Relaxed structures: P21/c TaON(100) on P21/m ZrS3(001)

3 cells of TaON(100) on 4 of ZrS3(001), with [001] along [100]; the film is strained by −0.6% and −3.6% in the plane and +1.7% along its normal. The learned potential PET-MAD placed the film on the substrate, for up to three pairs of terminations. DFT then relaxed up to 6 Å on each side of the interface, with the rest of the substrate held and the rest of the film rigid, and the same atoms of each slab alone.

The interface (48 N, 48 O, 72 S, 48 Ta and 24 Zr atoms), relaxed in r2SCAN+rVV10:
240
Lattice="0 5.1429 0 -14.5468 0 0 0 0 60.48" pbc="T T F"
S -13.644 1.978 7.411
S -10.007 1.978 7.411
S -6.37 1.978 7.411
S -2.734 1.978 7.411
S -13.637 5.057 7.404
S -10 5.057 7.404
S -6.364 5.057 7.404
S -2.727 5.057 7.404
Zr -11.821 0.947 8.98
Zr -8.184 0.947 8.98
Zr -4.548 0.947 8.98
Zr -0.911 0.947 8.98
S -11.819 3.519 9.892
S -8.183 3.519 9.892
S -4.546 3.519 9.892
S -0.909 3.519 9.892
S -13.639 0.942 10.844
S -10.002 0.942 10.844
S -6.365 0.942 10.844
S -2.728 0.942 10.844
Zr -13.638 3.515 11.755
Zr -10.001 3.515 11.755
Zr -6.364 3.515 11.755
Zr -2.728 3.515 11.755
S -11.819 2.474 13.315
S -8.183 2.474 13.315
S -4.546 2.474 13.315
S -0.909 2.474 13.315
S -11.819 4.537 13.335
S -8.183 4.537 13.335
S -4.546 4.537 13.335
S -0.909 4.537 13.335
S -13.638 1.086 16.355
S -10.001 1.086 16.355
S -6.364 1.086 16.355
S -2.728 1.086 16.355
S -13.638 3.149 16.375
S -10.001 3.149 16.375
S -6.364 3.149 16.375
S -2.728 3.149 16.375
Zr -11.819 2.108 17.934
Zr -8.183 2.108 17.934
Zr -4.546 2.108 17.934
Zr -0.909 2.108 17.934
S -11.819 4.681 18.831
S -8.183 4.681 18.831
S -4.546 4.681 18.831
S -0.909 4.681 18.831
S -13.638 2.108 19.804
S -10.001 2.108 19.804
S -6.364 2.108 19.804
S -2.728 2.108 19.804
Zr -13.638 4.681 20.701
Zr -10.001 4.681 20.701
Zr -6.364 4.681 20.701
Zr -2.728 4.681 20.701
S -11.819 0.56 22.281
S -8.183 0.56 22.281
S -4.546 0.56 22.281
S -0.909 0.56 22.281
S -11.819 3.64 22.261
S -8.183 3.64 22.261
S -4.546 3.64 22.261
S -0.909 3.64 22.261
S -13.638 2.251 25.301
S -10.001 2.251 25.301
S -6.364 2.251 25.301
S -2.728 2.251 25.301
S -13.638 4.315 25.321
S -10.001 4.315 25.321
S -6.364 4.315 25.321
S -2.728 4.315 25.321
Zr -11.819 3.274 26.881
Zr -8.183 3.274 26.881
Zr -4.546 3.274 26.881
Zr -0.909 3.274 26.881
S -11.843 0.701 27.746
S -8.159 0.703 27.745
S -4.525 0.705 27.808
S -0.93 0.699 27.808
S -13.641 3.268 28.75
S -10.001 3.27 28.723
S -6.361 3.274 28.75
S -2.728 3.272 28.776
Zr -13.625 0.693 29.648
Zr -10.001 0.698 29.579
Zr -6.377 0.705 29.647
Zr -2.727 0.701 29.709
S -11.793 1.721 31.163
S -8.226 1.733 31.158
S -0.876 1.748 31.248
S -11.776 4.794 31.151
S -8.21 4.806 31.151
S -4.578 4.796 31.247
S -4.577 1.724 31.291
S -0.877 4.819 31.291
O -12.58 0.591 33.903
O -2.806 0.641 33.866
O -7.63 0.651 33.896
O -12.272 3.169 33.896
O -7.452 3.218 33.889
O -2.611 3.213 33.863
Ta -13.285 2.039 35.043
Ta -8.422 2.042 35.041
Ta -3.581 2.042 35.014
Ta -11.54 4.607 35.041
Ta -6.679 4.607 35.045
Ta -1.836 4.61 35.016
N -9.99 0.695 35.629
N -5.137 0.695 35.644
N -9.972 3.267 35.649
N -5.125 3.264 35.644
N -0.277 3.264 35.638
N -0.297 0.692 35.653
N -12.381 0.764 36.413
N -7.534 0.766 36.414
N -2.689 0.77 36.39
N -12.432 3.338 36.413
N -7.579 3.337 36.414
N -2.729 3.34 36.389
Ta -10.932 2.01 37.037
Ta -6.078 2.007 37.041
Ta -1.24 2.007 37.033
Ta -13.886 4.581 37.041
Ta -9.032 4.581 37.038
Ta -4.177 4.581 37.033
O -14.501 1.091 38.19
O -9.649 1.09 38.187
O -4.797 1.088 38.19
O -10.316 3.663 38.19
O -5.462 3.661 38.189
O -0.62 3.659 38.188
O -12.055 2.022 38.812
O -7.204 2.02 38.814
O -2.361 2.023 38.808
O -12.76 4.593 38.813
O -7.91 4.591 38.813
O -3.056 4.595 38.808
Ta -13.386 1.122 39.955
Ta -8.537 1.122 39.955
Ta -3.688 1.122 39.955
Ta -11.427 3.692 39.954
Ta -6.578 3.692 39.954
Ta -1.729 3.692 39.954
N -9.961 2.361 40.695
N -5.112 2.361 40.695
N -0.263 2.361 40.695
N -10.004 4.933 40.695
N -5.155 4.933 40.695
N -0.306 4.933 40.695
N -12.43 2.477 41.279
N -7.581 2.477 41.279
N -2.732 2.477 41.279
N -12.384 5.048 41.28
N -7.535 5.048 41.28
N -2.686 5.048 41.28
Ta -10.962 1.146 42.019
Ta -6.113 1.146 42.019
Ta -1.264 1.146 42.019
Ta -13.852 3.718 42.02
Ta -9.003 3.718 42.02
Ta -4.154 3.718 42.02
O -14.482 0.259 43.171
O -9.634 0.259 43.171
O -4.785 0.259 43.171
O -10.332 2.831 43.168
O -5.483 2.831 43.168
O -0.634 2.831 43.168
O -12.05 1.187 43.78
O -7.201 1.187 43.78
O -2.352 1.187 43.78
O -12.763 3.758 43.78
O -7.914 3.758 43.78
O -3.065 3.758 43.78
Ta -13.386 0.303 44.927
Ta -8.537 0.303 44.927
Ta -3.688 0.303 44.927
Ta -11.427 2.874 44.926
Ta -6.578 2.874 44.926
Ta -1.729 2.874 44.926
N -9.961 1.543 45.666
N -5.112 1.543 45.666
N -0.263 1.543 45.666
N -10.004 4.115 45.666
N -5.155 4.115 45.666
N -0.306 4.115 45.666
N -12.43 1.659 46.251
N -7.581 1.659 46.251
N -2.732 1.659 46.251
N -12.384 4.23 46.251
N -7.535 4.23 46.251
N -2.686 4.23 46.251
Ta -10.962 0.327 46.991
Ta -6.113 0.327 46.991
Ta -1.264 0.327 46.991
Ta -13.852 2.9 46.991
Ta -9.003 2.9 46.991
Ta -4.154 2.9 46.991
O -10.328 1.984 48.125
O -5.479 1.984 48.125
O -0.63 1.984 48.125
O -14.483 4.557 48.126
O -9.634 4.557 48.126
O -4.785 4.557 48.126
O -12.078 0.378 48.756
O -7.229 0.378 48.756
O -2.38 0.378 48.756
O -12.734 2.95 48.754
O -7.885 2.95 48.754
O -3.036 2.95 48.754
Ta -11.464 2.006 49.911
Ta -6.615 2.006 49.911
Ta -1.766 2.006 49.911
Ta -13.348 4.577 49.913
Ta -8.499 4.577 49.913
Ta -3.65 4.577 49.913
N -9.949 0.689 50.543
N -5.1 0.689 50.543
N -0.251 0.689 50.543
N -10.016 3.259 50.542
N -5.167 3.259 50.542
N -0.318 3.259 50.542
N -12.393 0.768 51.31
N -7.544 0.768 51.31
N -2.695 0.768 51.31
N -12.42 3.338 51.308
N -7.571 3.338 51.308
N -2.722 3.338 51.308
Ta -13.963 2.006 51.915
Ta -9.114 2.006 51.915
Ta -4.265 2.006 51.915
Ta -10.851 4.578 51.912
Ta -6.002 4.578 51.912
Ta -1.153 4.578 51.912
O -10.002 0.752 53.077
O -5.153 0.752 53.077
O -0.304 0.752 53.077
O -9.961 3.324 53.076
O -5.112 3.324 53.076
O -0.264 3.324 53.076

The strained slab of P21/c TaON(100) alone (48 N, 48 O and 48 Ta atoms), relaxed in r2SCAN+rVV10:
144
Lattice="0 5.1429 0 -14.5468 0 0 0 0 33.6" pbc="T T F"
O -12.517 0.625 7.208
O -7.667 0.625 7.208
O -2.819 0.624 7.208
O -12.3 3.196 7.208
O -7.451 3.197 7.208
O -2.602 3.196 7.208
Ta -13.276 2.03 8.361
Ta -8.427 2.03 8.361
Ta -3.578 2.03 8.361
Ta -11.54 4.601 8.361
Ta -6.691 4.601 8.361
Ta -1.842 4.601 8.361
N -9.991 0.684 8.97
N -5.142 0.684 8.97
N -0.293 0.684 8.97
N -9.976 3.256 8.97
N -5.127 3.256 8.97
N -0.278 3.256 8.97
N -12.386 0.757 9.733
N -7.537 0.757 9.733
N -2.688 0.757 9.733
N -12.431 3.329 9.733
N -7.581 3.329 9.733
N -2.732 3.329 9.733
Ta -10.933 1.998 10.364
Ta -6.084 1.998 10.364
Ta -1.235 1.998 10.364
Ta -13.883 4.57 10.364
Ta -9.034 4.57 10.364
Ta -4.186 4.57 10.364
O -14.501 1.078 11.517
O -9.652 1.078 11.517
O -4.803 1.078 11.517
O -10.316 3.649 11.517
O -5.467 3.649 11.517
O -0.618 3.649 11.517
O -12.058 2.011 12.139
O -7.209 2.011 12.139
O -2.36 2.011 12.139
O -12.759 4.582 12.139
O -7.91 4.582 12.139
O -3.061 4.582 12.139
Ta -13.388 1.11 13.283
Ta -8.539 1.11 13.283
Ta -3.69 1.11 13.283
Ta -11.429 3.68 13.282
Ta -6.58 3.68 13.282
Ta -1.731 3.68 13.282
N -9.962 2.349 14.023
N -5.114 2.349 14.023
N -0.265 2.349 14.023
N -10.006 4.921 14.023
N -5.157 4.921 14.023
N -0.308 4.921 14.023
N -12.431 2.465 14.607
N -7.583 2.465 14.607
N -2.734 2.465 14.607
N -12.386 5.037 14.608
N -7.537 5.037 14.608
N -2.688 5.037 14.608
Ta -10.964 1.134 15.347
Ta -6.115 1.134 15.347
Ta -1.266 1.134 15.347
Ta -13.854 3.706 15.348
Ta -9.005 3.706 15.348
Ta -4.156 3.706 15.348
O -14.484 0.247 16.499
O -9.635 0.247 16.499
O -4.786 0.247 16.499
O -10.334 2.818 16.496
O -5.485 2.818 16.496
O -0.636 2.818 16.496
O -12.052 1.175 17.108
O -7.203 1.175 17.108
O -2.354 1.175 17.108
O -12.764 3.746 17.108
O -7.916 3.746 17.108
O -3.067 3.746 17.108
Ta -13.388 0.291 18.255
Ta -8.539 0.291 18.255
Ta -3.69 0.291 18.255
Ta -11.429 2.862 18.254
Ta -6.58 2.862 18.254
Ta -1.731 2.862 18.254
N -9.962 1.531 18.995
N -5.114 1.531 18.995
N -0.265 1.531 18.995
N -10.006 4.103 18.995
N -5.157 4.103 18.995
N -0.308 4.103 18.995
N -12.431 1.647 19.579
N -7.583 1.647 19.579
N -2.734 1.647 19.579
N -12.386 4.218 19.579
N -7.537 4.218 19.579
N -2.688 4.218 19.579
Ta -10.964 0.315 20.319
Ta -6.115 0.315 20.319
Ta -1.266 0.315 20.319
Ta -13.854 2.888 20.319
Ta -9.005 2.888 20.319
Ta -4.156 2.888 20.319
O -10.33 1.972 21.453
O -5.481 1.972 21.453
O -0.632 1.972 21.453
O -14.484 4.545 21.454
O -9.636 4.545 21.454
O -4.787 4.545 21.454
O -12.08 0.366 22.084
O -7.231 0.366 22.084
O -2.382 0.366 22.084
O -12.736 2.938 22.082
O -7.887 2.938 22.082
O -3.038 2.938 22.082
Ta -11.466 1.994 23.239
Ta -6.617 1.994 23.239
Ta -1.768 1.994 23.239
Ta -13.35 4.565 23.241
Ta -8.501 4.565 23.241
Ta -3.652 4.565 23.241
N -9.951 0.676 23.871
N -5.102 0.676 23.871
N -0.253 0.676 23.871
N -10.017 3.247 23.87
N -5.169 3.247 23.87
N -0.32 3.247 23.87
N -12.395 0.756 24.638
N -7.546 0.756 24.638
N -2.697 0.756 24.638
N -12.422 3.326 24.636
N -7.573 3.326 24.636
N -2.724 3.326 24.636
Ta -13.964 1.994 25.243
Ta -9.115 1.994 25.243
Ta -4.266 1.994 25.243
Ta -10.853 4.566 25.24
Ta -6.004 4.566 25.24
Ta -1.155 4.566 25.24
O -10.004 0.74 26.405
O -5.155 0.74 26.405
O -0.306 0.74 26.405
O -9.963 3.312 26.404
O -5.114 3.312 26.404
O -0.265 3.312 26.404
